Relaxed point defects in Li3AgTe2 (Ia-3)

Each is one defect in a periodic cell, named by the atoms that it adds and removes. Nearby atoms may have rearranged, and its site needn't be the most stable one. Unless it was free, the lattice is the bulk crystal's, which may come from another functional.

One interstitial H atom (Ag8HLi24Te16, charge +1), loosely relaxed in r2SCAN:
49
Lattice="6.5428 6.5428 -6.5428 6.5428 6.5428 6.5428 6.5428 -6.5428 -6.5428" pbc="T T T"
Te 9.935 -0.013 -9.825
Te 13.074 3.255 -9.703
Ag 8.24 1.686 -8.235
Li 11.433 1.637 -8.062
Li 14.71 4.86 -8.045
Te 9.83 -3.159 -6.595
Te 6.558 -0.01 -6.554
Te 9.839 3.365 -6.556
H 7.527 7.351 -5.667
Li 8.208 1.66 -5.057
Li 11.433 -1.507 -4.953
Li 4.944 -4.852 -4.852
Li 8.054 -1.616 -4.887
Li 4.91 1.488 -4.89
Li 14.6 1.63 -4.882
Ag 11.43 1.672 -4.869
Li 11.599 4.861 -4.907
Ag 14.783 4.855 -4.866
Li 14.773 8.029 -4.915
Li 8.274 4.905 -4.849
Te 6.565 3.249 -3.395
Te 9.716 0.017 -3.281
Te 9.954 6.499 -3.286
Te 13.103 3.269 -3.175
Ag 11.016 10.982 -2.098
Li 4.885 -1.514 -1.66
Li 11.375 1.62 -1.735
Ag 4.871 1.662 -1.702
Li 8.063 1.653 -1.663
Ag 8.238 4.849 -1.697
Li 5.064 4.888 -1.694
Li 14.751 5.03 -1.683
Li 11.611 8.137 -1.683
Li 1.717 1.698 -1.637
Li 8.227 8.023 -1.615
Li 11.464 4.855 -1.509
Te 6.555 -0.012 -0.013
Te 9.824 3.16 -0.014
Te 6.554 6.532 -0.013
Te 9.829 9.674 0.02
Li 4.951 1.656 1.471
Li 8.222 4.882 1.489
Li 11.383 11.34 1.606
Ag 11.417 4.847 1.661
Ag 2.078 2.05 2.05
Te 6.58 3.255 3.118
Te 9.724 6.531 3.253
Li 8.169 4.8 4.793
Te 6.452 6.412 6.408
